Relaxed point defects in GaLiMg2Te4 (I-42m)

Each is one defect in a periodic cell, named by the atoms that it adds and removes. Nearby atoms may have rearranged, and its site needn't be the most stable one. Unless it was free, the lattice is the bulk crystal's, which may come from another functional.

One Mg vacancy (Ga6Li6Mg11Te24, charge -2), relaxed in r2SCAN+rVV10:
47
Lattice="-9.6207 3.2069 -6.1442 -3.2069 9.6207 6.1442 3.2069 9.6207 -6.1442" pbc="T T T"
Mg -6.422 9.613 -9.215
Te -8.005 14.705 -7.798
Te -8.091 8.096 -7.592
Te -4.728 11.175 -7.633
Li -6.489 12.954 -6.289
Ga -9.518 3.22 -6.067
Ga -3.223 9.634 -6.131
Li -6.55 6.342 -6.025
Te -4.772 8.092 -4.664
Te 1.655 8.069 -4.676
Te -1.655 11.148 -4.656
Te -8.045 11.213 -4.728
Te -4.751 14.509 -4.705
Te -8.101 17.568 -4.691
Te -8.256 4.801 -4.484
Mg -6.431 3.274 -3.134
Mg -9.623 12.793 -3.079
Mg -3.214 12.849 -3.095
Mg -6.436 16.026 -3.096
Mg -3.228 6.427 -3.048
Mg -6.514 9.588 -3.034
Mg 0.084 9.675 -2.998
Te -8.012 7.759 -1.658
Te -1.529 7.972 -1.479
Te -11.284 11.255 -1.475
Te -4.898 11.29 -1.492
Te -1.561 14.377 -1.466
Te -4.892 17.704 -1.477
Te -1.513 1.527 -1.431
Te -4.829 4.839 -1.429
Te -7.992 14.383 -1.442
Ga -6.439 6.49 -0.08
Li -9.543 9.484 -0.135
Ga 0.033 12.752 -0.076
Li -3.219 9.616 -0.004
Ga -6.434 12.817 -0.001
Li -3.211 16.038 -0.004
Li -3.08 3.285 0.123
Ga -0.074 6.392 0.078
Te -4.865 7.948 1.483
Te -7.971 11.254 1.452
Te -1.548 11.278 1.473
Te -4.889 14.364 1.48
Te -1.336 4.81 1.648
Mg -3.154 6.34 3.007
Mg -6.385 9.634 3.09
Mg -3.198 12.823 3.099

One Mg vacancy (Ga6Li6Mg11Te24, charge -1, atomic moments summing to 0.6 μB), relaxed in r2SCAN+rVV10:
47
Lattice="-9.6207 3.2069 -6.1442 -3.2069 9.6207 6.1442 3.2069 9.6207 -6.1442" pbc="T T T"
Mg -6.405 9.618 -9.231
Te -8.019 14.762 -7.849
Te -8.061 8.081 -7.605
Te -4.739 11.17 -7.621
Li -6.472 12.966 -6.304
Ga -9.547 3.228 -6.068
Ga -9.608 9.59 -6.077
Ga -3.225 9.618 -6.129
Li 0.067 12.78 -6.073
Li -6.507 6.379 -6.039
Te 1.655 8.077 -4.669
Te -8.036 11.215 -4.712
Te -4.765 14.515 -4.71
Te -8.087 17.57 -4.701
Te -4.76 8.089 -4.648
Te -1.675 11.134 -4.639
Te -8.23 4.829 -4.519
Mg -6.436 3.26 -3.094
Mg -9.622 12.811 -3.069
Mg -3.23 12.854 -3.093
Mg -6.443 16.027 -3.082
Mg 0.034 15.993 -3.076
Mg -3.198 19.245 -3.057
Mg -3.207 6.421 -3.044
Mg -6.476 9.597 -3.019
Mg 0.072 9.662 -2.992
Te -8 7.742 -1.694
Te -1.508 1.516 -1.457
Te -11.269 11.269 -1.451
Te -4.895 11.3 -1.473
Te -1.567 14.377 -1.464
Te -4.892 17.698 -1.471
Te -4.836 4.859 -1.421
Te -1.515 7.945 -1.436
Te -7.991 14.382 -1.433
Ga -6.447 6.491 -0.055
Li -9.545 9.482 -0.13
Ga 0.028 12.774 -0.063
Li -3.214 9.625 -0.003
Ga -6.441 12.821 0.013
Li -3.225 16.043 0.007
Te -4.859 7.95 1.48
Te -7.987 11.256 1.454
Te -1.534 11.279 1.463
Te -4.886 14.36 1.486
Te -1.439 4.793 1.554
Mg -3.191 12.821 3.085

One Ga vacancy (Ga5Li6Mg12Te24, charge -3), relaxed in r2SCAN+rVV10:
47
Lattice="-9.6207 3.2069 -6.1442 -3.2069 9.6207 6.1442 3.2069 9.6207 -6.1442" pbc="T T T"
Mg -6.572 9.674 -9.293
Te -4.726 11.136 -7.685
Te -8.1 14.507 -7.675
Te -8.075 8.028 -7.621
Li -6.397 12.834 -6.253
Ga -3.206 9.632 -6.17
Ga -9.606 9.552 -6.145
Li -6.475 6.333 -6.045
Te -8.111 4.7 -4.714
Te -4.741 8.07 -4.676
Te 1.681 8.11 -4.737
Te -8.034 11.159 -4.737
Te -4.748 14.491 -4.69
Te -8.11 17.579 -4.67
Te -1.665 11.128 -4.645
Mg -6.458 3.351 -3.13
Mg -9.469 6.349 -3.13
Mg -3.193 6.4 -3.054
Mg 0.058 9.464 -3.124
Mg -6.426 9.612 -3.076
Mg -3.188 12.828 -3.07
Mg -6.428 16.053 -3.086
Mg -9.689 12.675 -3.044
Te -4.88 11.292 -1.461
Te -7.974 14.354 -1.53
Te -1.517 14.377 -1.494
Te -4.866 17.726 -1.51
Te -1.504 1.509 -1.421
Te -4.833 4.865 -1.408
Te -1.566 7.946 -1.403
Te -7.947 7.979 -1.415
Te -11.31 11.334 -1.422
Li -3.127 3.12 -0.066
Li -9.716 9.68 -0.092
Ga -6.365 6.449 0.024
Ga -6.466 12.849 0.003
Ga -0.008 12.802 -0.007
Li -3.146 16.106 0.046
Li -3.23 9.621 0.084
Te -8.006 11.306 1.446
Te -4.874 14.404 1.413
Te -1.516 4.824 1.481
Te -1.538 11.3 1.513
Te -4.888 7.948 1.571
Mg -3.036 6.468 3.139
Mg -6.372 9.803 3.128
Mg -3.352 12.774 3.131

One Ga vacancy (Ga5Li6Mg12Te24, charge -2, atomic moments summing to 0.6 μB), loosely relaxed in r2SCAN+rVV10:
47
Lattice="-9.6207 3.2069 -6.1442 -3.2069 9.6207 6.1442 3.2069 9.6207 -6.1442" pbc="T T T"
Mg -6.539 9.686 -9.264
Te -4.723 11.135 -7.654
Te -8.075 8.037 -7.615
Te -8.092 14.515 -7.65
Ga -3.211 9.615 -6.154
Li -6.409 12.823 -6.225
Li -6.495 6.31 -6.053
Ga -9.614 9.565 -6.147
Te -8.159 4.656 -4.696
Te -4.753 8.055 -4.675
Te 1.712 8.151 -4.712
Te -8.056 11.151 -4.709
Te -4.756 14.487 -4.686
Te -8.105 17.609 -4.671
Te -1.66 11.121 -4.648
Mg -6.466 3.337 -3.103
Mg -9.488 6.349 -3.106
Mg -3.2 6.402 -3.053
Mg 0.059 9.5 -3.098
Mg -6.417 9.608 -3.073
Mg -9.67 12.746 -3.07
Mg -3.185 12.832 -3.074
Mg -6.428 16.059 -3.088
Te -1.419 1.398 -1.479
Te -4.876 11.296 -1.465
Te -11.411 11.437 -1.473
Te -7.968 14.365 -1.51
Te -1.522 14.39 -1.49
Te -4.864 17.706 -1.486
Te -4.827 4.847 -1.411
Te -1.558 7.945 -1.42
Te -7.963 7.988 -1.419
Li -9.743 9.734 -0.066
Li -3.094 3.069 -0.036
Ga -6.39 6.425 0.009
Ga -6.444 12.849 0.002
Ga 0.009 12.833 -0.016
Li -3.221 9.623 0.051
Li -3.13 16.108 0.053
Te -4.865 14.388 1.445
Te -1.514 4.827 1.487
Te -4.89 7.944 1.512
Te -7.996 11.323 1.463
Te -1.523 11.309 1.47
Mg -3.103 6.46 3.097
Mg -6.396 9.714 3.088
Mg -3.276 12.774 3.099

One interstitial Te atom (Ga6Li6Mg12Te25, charge -2), relaxed in r2SCAN+rVV10:
49
Lattice="-9.6207 3.2069 -6.1442 -3.2069 9.6207 6.1442 3.2069 9.6207 -6.1442" pbc="T T T"
Mg -6.754 9.669 -9.256
Mg -3.147 12.745 -9.218
Mg -6.373 15.837 -9.219
Te -4.769 11.085 -7.66
Te -8.15 14.381 -7.631
Te -7.845 7.936 -7.244
Li -6.616 19.096 -6.314
Li -6.388 12.773 -6.202
Li -5.971 6.369 -6.077
Ga -3.189 9.639 -6.114
Li 0.09 12.769 -6.109
Ga -3.18 15.925 -6.142
Ga -9.536 9.561 -6.015
Te 2.099 8.582 -4.881
Te -7.723 4.917 -4.677
Te -4.761 14.422 -4.664
Te -4.492 7.992 -4.551
Te -7.93 11.111 -4.632
Te -1.586 11.088 -4.608
Te -8.195 17.605 -4.648
Te -0.036 6.516 -3.645
Mg -9.673 12.861 -3.397
Mg -6.374 9.401 -3.114
Mg -6.419 16.063 -3.109
Mg -0.056 9.278 -3.007
Mg -3.222 12.727 -3.044
Mg -2.808 6.398 -2.937
Te -1.382 1.765 -1.661
Te -11.191 11.378 -1.669
Te -8.022 14.267 -1.712
Te -4.768 4.844 -1.476
Te -7.969 7.823 -1.458
Te -4.927 11.114 -1.531
Te -1.546 14.359 -1.512
Te -4.867 17.74 -1.492
Te -1.666 8.083 -0.874
Ga -6.742 12.506 -0.197
Ga -12.47 13.198 -0.208
Li -3.233 16.038 -0.096
Ga -0.007 12.815 -0.034
Li -3.419 9.774 0.326
Te -5.343 14.032 1.217
Te -8.203 10.991 1.388
Te -1.664 11.513 1.495
Te -1.487 4.797 1.6
Te -4.989 7.897 1.567
Mg -3.204 13.338 3.002
Mg -3.196 6.426 3.07
Mg -6.404 9.727 3.11

Te in place of one Li atom (Ga6Li5Mg12Te25, charge -1), loosely relaxed in r2SCAN+rVV10:
48
Lattice="-9.6207 3.2069 -6.1442 -3.2069 9.6207 6.1442 3.2069 9.6207 -6.1442" pbc="T T T"
Mg -3.51 12.98 -9.166
Mg -6.462 16.047 -9.199
Mg -6.526 9.941 -9.122
Te -3.811 10.24 -7.99
Te -8.091 8.2 -7.609
Te -5.744 12.197 -7.558
Te -8.036 14.516 -7.502
Li -6.367 6.538 -6.239
Li -0.073 12.799 -6.098
Ga -3.296 16.073 -6.059
Li -6.487 19.277 -6.095
Ga -9.645 9.638 -6.032
Ga -2.858 9.266 -5.823
Te -8.128 4.933 -4.844
Te 1.546 8.163 -4.779
Te -4.886 14.583 -4.659
Te -8.106 11.204 -4.643
Te -8.261 17.673 -4.621
Te -4.741 8.012 -4.523
Te -1.64 11.144 -4.505
Mg -9.636 12.855 -3.065
Mg -3.352 12.895 -3.122
Mg -6.459 16.172 -3.059
Mg -3.338 19.296 -3.054
Mg -6.47 9.672 -3.046
Mg -3.261 6.323 -2.899
Mg 0.065 9.627 -2.931
Te -1.617 1.615 -1.511
Te -11.342 11.344 -1.462
Te -1.564 14.334 -1.538
Te -7.96 14.431 -1.489
Te -5.009 4.825 -1.361
Te -1.559 7.942 -1.41
Te -8.007 7.996 -1.449
Te -4.904 11.324 -1.447
Te -4.592 17.413 -1.366
Ga -0.072 0.088 -0.04
Li -3.228 9.654 -0.006
Ga -6.461 12.866 -0.001
Ga -0.025 12.862 0.002
Li -3.054 15.793 0.16
Te -1.629 4.884 1.509
Te -4.936 8.05 1.475
Te -1.577 11.315 1.479
Te -8.053 11.439 1.492
Te -4.931 14.376 1.54
Mg -3.278 6.492 3.073
Mg -3.191 12.88 3.102

Te in place of one Mg atom (Ga6Li6Mg11Te25, charge +2), relaxed in r2SCAN+rVV10:
48
Lattice="-9.6207 3.2069 -6.1442 -3.2069 9.6207 6.1442 3.2069 9.6207 -6.1442" pbc="T T T"
Mg -6.393 9.619 -9.213
Te -6.421 16.025 -9.225
Mg -3.134 12.753 -9.131
Te -8.073 8.07 -7.632
Te -4.745 11.143 -7.599
Te -8.169 14.382 -7.47
Li -6.361 6.498 -6.19
Ga -9.539 9.696 -6.242
Li -0.048 12.751 -6.19
Ga -3.195 9.602 -6.147
Li -6.324 12.767 -6.097
Li -6.494 19.285 -6.092
Ga -3.142 15.933 -6.048
Te -7.955 4.645 -4.791
Te -4.737 8.074 -4.676
Te 1.669 8.052 -4.68
Te -8.096 11.191 -4.674
Te -1.687 11.175 -4.683
Te -8.061 17.573 -4.659
Te -4.765 14.48 -4.639
Mg -0.048 9.585 -3.165
Mg -3.183 6.423 -3.098
Mg -6.363 9.674 -3.149
Mg -3.231 12.791 -3.05
Mg -9.62 12.873 -3.073
Mg -3.236 19.238 -3.066
Mg -6.419 16.034 -3.026
Mg -0.055 16.097 -3.006
Te -1.542 1.545 -1.485
Te -4.841 4.888 -1.472
Te -1.548 7.983 -1.473
Te -11.258 11.301 -1.476
Te -1.555 14.364 -1.481
Te -4.862 17.693 -1.456
Te -4.9 11.273 -1.445
Te -7.972 14.37 -1.443
Te -7.865 8.034 -1.34
Ga -0.079 19.177 -0.07
Li -3.219 9.635 -0.019
Ga -6.424 12.834 0.007
Li -3.224 16.02 -0.007
Ga -0.069 12.915 0.078
Te -1.654 5.003 1.323
Te -7.965 11.269 1.447
Te -4.875 7.977 1.459
Te -1.556 11.279 1.453
Te -4.877 14.364 1.46
Mg -3.219 12.834 3.047

Te in place of one Ga atom (Ga5Li6Mg12Te25, charge +3), relaxed in r2SCAN+rVV10:
48
Lattice="-9.6207 3.2069 -6.1442 -3.2069 9.6207 6.1442 3.2069 9.6207 -6.1442" pbc="T T T"
Mg -3.18 12.546 -9.213
Mg -6.519 16.081 -9.23
Mg -6.509 9.519 -8.84
Te -4.789 11.174 -7.479
Te -7.999 14.652 -7.419
Te -7.96 7.735 -7.348
Ga -3.131 9.68 -6.11
Ga -9.594 16.27 -6.108
Ga -9.465 9.384 -6.029
Li -6.402 12.841 -5.992
Li -6.185 6.264 -5.924
Te -1.699 11.392 -4.701
Te -4.806 14.663 -4.656
Te -8.103 4.627 -4.587
Te -4.622 8.119 -4.643
Te -8.112 11.094 -4.627
Te -8.165 17.833 -4.582
Te 0.867 7.736 -3.817
Mg -3.255 6.292 -3.161
Mg -9.457 13.078 -3.228
Mg -6.332 9.626 -3.096
Mg -3.21 13.083 -3.06
Mg -6.418 16.25 -3.039
Mg -0.127 10.181 -2.881
Te -1.112 7.632 -1.781
Te -11.129 11.322 -1.763
Te -1.522 1.537 -1.696
Te -4.999 4.841 -1.618
Te -7.946 7.951 -1.615
Te -4.82 11.365 -1.6
Te -7.865 14.431 -1.465
Te -1.553 14.603 -1.38
Te -4.762 17.776 -1.404
Li -3.268 3.221 -0.184
Ga -6.479 6.399 -0.109
Li -9.642 9.532 -0.112
Li -3.227 9.778 -0.139
Ga -6.418 12.731 -0.083
Te -0.093 19.024 -0.057
Li -3.442 15.938 0.138
Te -4.779 7.952 1.191
Te -7.974 11.162 1.332
Te -1.486 11.327 1.293
Te -1.654 4.809 1.381
Te -4.945 14.151 1.542
Mg -6.415 9.457 2.849
Mg -3.297 6.417 2.929
Mg -3.002 12.845 2.987

Te in place of one Ga atom (Ga5Li6Mg12Te25, charge +2, atomic moments summing to 0.6 μB), loosely relaxed in r2SCAN+rVV10:
48
Lattice="-9.6207 3.2069 -6.1442 -3.2069 9.6207 6.1442 3.2069 9.6207 -6.1442" pbc="T T T"
Mg -3.147 12.679 -9.152
Mg -6.496 16.127 -9.164
Mg -6.48 9.568 -9.001
Te -8.04 7.874 -7.489
Te -4.773 11.173 -7.539
Te -8.062 14.616 -7.495
Li -6.266 6.342 -6.098
Ga -9.535 9.529 -6.136
Ga -3.184 9.653 -6.118
Li -6.386 12.884 -6.104
Ga -9.636 16.174 -6.094
Li -6.386 19.144 -6.135
Te -4.688 8.086 -4.67
Te -8.053 11.133 -4.723
Te -1.721 11.3 -4.674
Te -4.789 14.62 -4.669
Te -8.139 17.703 -4.604
Te -8.015 4.776 -4.536
Te 1.272 7.973 -4.244
Mg -9.505 12.93 -3.215
Mg -0.075 15.977 -3.197
Mg -3.254 19.1 -3.207
Mg -3.219 6.355 -3.132
Mg -6.364 9.639 -3.118
Mg -3.256 12.983 -3.054
Mg -6.45 16.13 -3.028
Mg -0.132 9.976 -2.915
Te -11.083 11.148 -1.713
Te -1.638 1.575 -1.594
Te -1.358 7.808 -1.632
Te -4.911 4.886 -1.521
Te -7.926 7.987 -1.532
Te -4.834 11.294 -1.529
Te -7.919 14.339 -1.474
Te -1.565 14.494 -1.416
Te -4.842 17.726 -1.415
Li -3.135 9.607 -0.172
Li -3.286 3.252 -0.034
Ga -6.436 6.429 -0.045
Ga -6.401 12.741 -0.047
Te -0.027 19.082 0.011
Li -3.335 15.988 0.075
Te -4.804 7.972 1.323
Te -1.565 4.843 1.392
Te -7.97 11.231 1.416
Te -1.533 11.274 1.371
Te -4.917 14.249 1.485
Mg -3.117 12.811 2.997

Li in place of one Te atom (Ga6Li7Mg12Te23, charge +3), relaxed in r2SCAN+rVV10:
48
Lattice="-9.6207 3.2069 -6.1442 -3.2069 9.6207 6.1442 3.2069 9.6207 -6.1442" pbc="T T T"
Mg -6.316 9.516 -9.303
Mg -2.812 12.539 -8.713
Mg -6.79 16.578 -8.522
Te -8.098 8.041 -7.634
Te -4.802 11.079 -7.586
Te -8.05 14.381 -7.614
Li -5.894 6.839 -6.549
Ga -3.19 9.58 -6.109
Ga -9.529 9.733 -6.148
Li -6.356 12.811 -6.126
Li -0.009 12.833 -6.068
Li -9.501 6.323 -6.037
Ga -3.174 16.021 -5.996
Li -6.355 19.158 -5.934
Te 1.601 7.939 -4.651
Te -1.667 11.184 -4.718
Te -4.723 14.437 -4.654
Te -8.054 17.409 -4.685
Te -4.679 8.094 -4.57
Te -8.005 11.177 -4.648
Mg -3.126 6.398 -3.056
Mg -0.039 9.652 -3.14
Mg -9.595 12.803 -3.082
Mg -0.036 15.922 -3.086
Mg -3.295 19.197 -3.119
Mg -6.354 9.664 -3.044
Mg -3.206 12.777 -3.04
Mg -6.369 15.938 -3.034
Te -1.473 1.485 -1.455
Te -1.481 7.961 -1.478
Te -11.178 11.106 -1.471
Te -4.773 4.967 -1.358
Te -4.838 11.266 -1.404
Te -7.954 14.291 -1.439
Te -1.491 14.269 -1.448
Te -4.871 17.674 -1.449
Te -7.806 8.047 -1.323
Ga -0.363 18.64 -0.423
Li -3.242 15.91 -0.086
Li -3.219 9.534 -0.036
Ga -0.015 12.678 0.016
Ga -6.362 12.818 0.023
Te -1.554 11.14 1.439
Te -1.424 4.855 1.464
Te -7.971 11.341 1.5
Te -4.852 14.353 1.483
Te -4.817 7.96 1.557
Mg -3.152 12.771 2.913

Li in place of one Te atom (Ga6Li7Mg12Te23, charge -3), relaxed in r2SCAN+rVV10:
48
Lattice="-9.6207 3.2069 -6.1442 -3.2069 9.6207 6.1442 3.2069 9.6207 -6.1442" pbc="T T T"
Mg -6.619 9.592 -9.27
Mg -3.723 13.299 -9.243
Te -4.845 11.091 -7.645
Te -8.054 14.426 -7.597
Te -7.938 7.761 -7.549
Li -5.214 7.633 -7.303
Ga -3.276 9.641 -6.066
Li -6.478 12.712 -6.099
Li -6.48 19.307 -6.113
Ga -9.295 3.573 -6.045
Ga -3.193 16.003 -6.034
Li -7.293 5.558 -5.891
Te 1.687 8.211 -4.67
Te -1.633 11.165 -4.707
Te -4.841 8.023 -4.638
Te -4.764 14.331 -4.606
Te -8.119 17.548 -4.649
Te -8.036 11.116 -4.55
Mg -9.148 5.927 -3.091
Mg 0.154 15.764 -3.107
Mg -6.511 15.853 -3.117
Mg -3.507 19.355 -3.115
Mg -3.242 6.41 -2.984
Mg -0.079 9.552 -2.993
Mg -3.219 12.643 -2.955
Mg -9.67 12.723 -3.036
Mg -6.443 9.564 -2.927
Te -1.668 1.478 -1.615
Te -11.344 11.159 -1.537
Te -5.037 17.633 -1.472
Te -4.913 4.826 -1.38
Te -1.802 8.115 -1.365
Te -1.565 14.3 -1.435
Te -8.272 14.511 -1.373
Te -8.005 7.888 -1.315
Te -4.733 11.02 -1.323
Ga -0.041 6.322 -0.074
Ga -6.504 12.791 -0.057
Li -3.104 3.162 -0.045
Ga -0.018 12.727 0.011
Li -3.191 16.095 0.052
Li -3.32 9.49 0.343
Te -1.569 11.224 1.506
Te -4.874 14.454 1.52
Te -1.331 4.5 1.593
Te -8.315 11.507 1.602
Te -4.989 7.83 1.758
Mg -3.296 12.791 3.053

Li in place of one Te atom (Ga6Li7Mg12Te23, charge -2, atomic moments summing to 0.6 μB), relaxed in r2SCAN+rVV10:
48
Lattice="-9.6207 3.2069 -6.1442 -3.2069 9.6207 6.1442 3.2069 9.6207 -6.1442" pbc="T T T"
Mg -6.614 9.652 -9.274
Mg -3.722 13.315 -9.239
Te -8.034 7.86 -7.562
Te -4.818 11.1 -7.647
Te -8.057 14.449 -7.609
Li -5.236 7.614 -7.311
Li -6.459 12.74 -6.162
Ga -9.27 3.587 -6.069
Ga -9.629 9.465 -6.054
Ga -3.268 9.641 -6.051
Li 0.043 12.757 -6.144
Ga -3.184 16.018 -6.056
Li -6.491 19.266 -6.092
Li -7.273 5.588 -5.881
Te 1.718 8.227 -4.726
Te -4.845 8.008 -4.609
Te -8.04 11.109 -4.626
Te -1.665 11.128 -4.598
Te -4.758 14.353 -4.648
Te -8.144 17.525 -4.58
Mg -9.125 5.911 -3.091
Mg -9.695 12.697 -3.063
Mg 0.116 15.811 -3.101
Mg -6.456 15.855 -3.107
Mg -3.453 19.32 -3.104
Mg -3.249 6.365 -2.977
Mg -0.007 9.511 -2.994
Mg -6.485 9.556 -2.938
Mg -3.261 12.708 -2.944
Te -1.687 1.502 -1.584
Te -11.322 11.144 -1.528
Te -5.018 17.636 -1.46
Te -4.909 4.805 -1.372
Te -1.6 7.9 -1.355
Te -1.567 14.318 -1.428
Te -8.195 14.419 -1.386
Te -8.024 7.892 -1.322
Te -4.94 11.202 -1.32
Ga -0.021 12.737 0.019
Li -3.168 16.12 0.019
Li -3.303 9.503 0.125
Ga -6.564 12.831 0.11
Te -1.596 11.207 1.483
Te -4.887 14.446 1.475
Te -1.345 4.514 1.603
Te -8.306 11.483 1.624
Te -4.938 7.877 1.675
Mg -3.328 12.762 3.04

Mg in place of one Te atom (Ga6Li6Mg13Te23, charge +4), relaxed in r2SCAN+rVV10:
48
Lattice="-9.6207 3.2069 -6.1442 -3.2069 9.6207 6.1442 3.2069 9.6207 -6.1442" pbc="T T T"
Mg -6.467 9.655 -9.243
Mg -2.865 12.573 -8.629
Mg -6.615 16.345 -8.649
Te -8.157 7.895 -7.698
Te -4.849 11.101 -7.503
Te -8.086 14.413 -7.417
Li -5.406 7.377 -7.197
Ga -9.627 9.476 -6.089
Ga -3.272 9.604 -5.954
Li -6.363 12.809 -6.018
Ga -9.595 16.033 -6
Li -0.029 12.812 -5.942
Ga -3.165 16.024 -5.899
Li -6.441 19.191 -5.935
Te -7.937 10.927 -4.757
Te -4.836 7.995 -4.626
Te 1.428 8.004 -4.602
Te -1.725 11.177 -4.571
Te -4.699 14.411 -4.561
Te -8.08 17.521 -4.481
Mg -9.459 12.639 -3.413
Mg -3.246 6.455 -2.992
Mg -6.3 15.967 -3.024
Mg 0.085 16.011 -3.007
Mg -3.262 19.275 -3.033
Mg -6.361 9.559 -2.945
Mg -0.1 9.699 -2.936
Mg -3.175 12.836 -2.883
Te -8.133 14.283 -1.55
Mg -11.061 14.596 -1.633
Te -1.43 1.657 -1.388
Te -1.489 7.868 -1.382
Te -4.93 11.316 -1.358
Te -4.943 17.779 -1.401
Te -4.773 4.957 -1.251
Te -11.19 11.454 -1.33
Te -1.438 14.379 -1.345
Te -7.855 8.012 -1.21
Ga -0.548 18.745 -0.342
Li -3.312 15.982 -0.135
Li -3.304 9.512 0.007
Ga -6.561 12.783 0.045
Te -5.098 14.513 1.319
Te -1.613 11.232 1.549
Te -1.483 4.766 1.587
Te -8.064 11.322 1.576
Te -4.834 7.972 1.676
Mg -3.416 13.007 2.73

Mg in place of one Te atom (Ga6Li6Mg13Te23, charge +3, atomic moments summing to 0.6 μB), loosely relaxed in r2SCAN+rVV10:
48
Lattice="-9.6207 3.2069 -6.1442 -3.2069 9.6207 6.1442 3.2069 9.6207 -6.1442" pbc="T T T"
Mg -6.47 9.599 -9.201
Mg -2.886 12.577 -8.708
Mg -6.637 16.342 -8.653
Te -8.203 7.844 -7.709
Te -4.813 11.102 -7.503
Te -8.111 14.425 -7.408
Li -5.645 7.204 -6.936
Ga -9.604 9.465 -6.109
Ga -3.185 9.665 -5.975
Li 0.002 12.82 -6.004
Li -6.325 12.855 -6.038
Ga -9.582 16.052 -5.964
Li -6.427 19.22 -5.987
Ga -3.171 16.046 -5.912
Te -7.911 10.95 -4.806
Te -4.727 8.076 -4.587
Te 1.566 8.073 -4.486
Te -1.671 11.234 -4.544
Te -4.706 14.472 -4.524
Te -8.035 17.551 -4.492
Mg -9.531 12.535 -3.384
Mg -3.215 6.447 -2.968
Mg -6.345 9.608 -2.969
Mg -0.084 9.651 -2.952
Mg -3.141 12.898 -2.877
Mg -6.307 16.032 -2.946
Te -8.161 14.275 -1.589
Mg -11.271 14.403 -1.563
Te -1.393 1.645 -1.351
Te -4.913 11.362 -1.377
Te -4.837 17.825 -1.382
Te -4.81 4.949 -1.279
Te -1.507 7.883 -1.341
Te -7.843 8.022 -1.257
Te -11.157 11.452 -1.332
Te -1.414 14.435 -1.305
Ga -1.005 18.221 -0.842
Li -3.265 9.586 0.01
Ga -6.568 12.843 0.002
Li -3.217 16.076 0.049
Te -5.084 14.54 1.3
Te -8.026 11.322 1.535
Te -1.483 4.772 1.576
Te -4.798 7.984 1.631
Te -1.601 11.255 1.583
Mg -3.537 12.922 2.764
Mg -6.376 9.726 3.106
Mg -3.066 6.436 3.151

Ga in place of one Te atom (Ga7Li6Mg12Te23, charge +3), loosely relaxed in r2SCAN+rVV10:
48
Lattice="-9.6207 3.2069 -6.1442 -3.2069 9.6207 6.1442 3.2069 9.6207 -6.1442" pbc="T T T"
Mg -6.298 9.471 -9.323
Mg -2.835 12.634 -8.825
Mg -7.351 17.15 -7.908
Te -8.051 14.439 -7.774
Te -4.75 11.09 -7.688
Te -7.96 7.992 -7.604
Li -6.341 12.815 -6.256
Li -6.15 6.566 -6.169
Ga -9.43 9.607 -6.157
Ga -3.17 9.58 -6.187
Ga -3.249 16.076 -6.1
Te -8.023 17.42 -4.883
Te -1.607 11.149 -4.775
Te 1.657 7.929 -4.699
Te -7.972 11.193 -4.718
Te -4.741 14.448 -4.737
Te -4.644 8.132 -4.606
Ga -9.816 5.291 -4.334
Mg -0.094 9.527 -3.157
Mg -3.177 12.788 -3.164
Mg -3.093 6.422 -3.098
Mg -6.346 9.697 -3.078
Mg -9.523 12.818 -3.116
Mg -6.379 15.957 -3.109
Te -7.877 7.925 -1.587
Te -11.168 11.096 -1.565
Te -1.465 14.311 -1.564
Te -4.807 11.324 -1.475
Te -4.864 17.682 -1.545
Te -1.419 1.526 -1.437
Te -4.782 5.012 -1.404
Te -1.444 7.876 -1.417
Te -7.951 14.367 -1.444
Ga -0.314 18.689 -0.449
Li -3.217 15.954 -0.156
Li -3.217 9.551 -0.113
Ga -0.119 12.64 -0.054
Li -3.184 3.288 0.038
Ga -6.294 12.896 -0.032
Li -9.34 9.636 0.124
Te -4.889 8.025 1.447
Te -1.58 11.143 1.443
Te -1.353 4.792 1.544
Te -7.885 11.42 1.462
Te -4.768 14.388 1.46
Mg -3.265 6.377 2.861
Mg -3.101 12.833 3.008
Mg -6.437 9.665 3.051

Ga in place of one Te atom (Ga7Li6Mg12Te23, charge -1), relaxed in r2SCAN+rVV10:
48
Lattice="-9.6207 3.2069 -6.1442 -3.2069 9.6207 6.1442 3.2069 9.6207 -6.1442" pbc="T T T"
Mg -6.451 9.589 -9.164
Te -4.663 11.194 -7.738
Te -8.07 14.577 -7.681
Te -8.068 7.983 -7.504
Li -6.374 12.854 -6.299
Ga -3.217 9.653 -6.182
Li -6.493 19.241 -6.153
Ga -9.608 9.647 -6.147
Ga -9.475 3.29 -6.023
Li -6.35 6.378 -5.934
Te 1.672 8.01 -4.679
Te -8.026 11.217 -4.736
Te -1.646 11.171 -4.709
Te -4.781 14.502 -4.709
Te -4.721 8.125 -4.62
Te -8.116 17.548 -4.645
Ga -8.329 4.556 -4.311
Mg -6.289 3.292 -3.273
Mg -9.626 6.52 -3.204
Mg 0.075 9.636 -3.14
Mg -6.433 9.667 -3.059
Mg -9.647 12.768 -3.073
Mg -3.181 12.861 -3.132
Mg -3.205 19.201 -3.07
Mg -3.185 6.43 -3.028
Mg -6.467 15.996 -3.048
Te -1.555 1.46 -1.495
Te -7.984 8.013 -1.471
Te -1.479 8.001 -1.498
Te -11.304 11.234 -1.516
Te -4.83 11.323 -1.505
Te -1.557 14.371 -1.47
Te -4.9 17.665 -1.47
Te -4.839 4.873 -1.447
Te -8.013 14.331 -1.403
Li -3.152 3.161 -0.063
Ga -6.441 6.425 -0.054
Li -3.203 9.615 -0.015
Ga -6.39 12.795 0.008
Ga -0.023 12.796 0.002
Li -3.221 16.026 0.006
Te -1.607 4.952 1.398
Te -4.896 7.949 1.427
Te -7.901 11.195 1.406
Te -1.568 11.273 1.495
Te -4.879 14.367 1.488
Mg -3.242 6.432 3.057
Mg -3.254 12.79 3.118
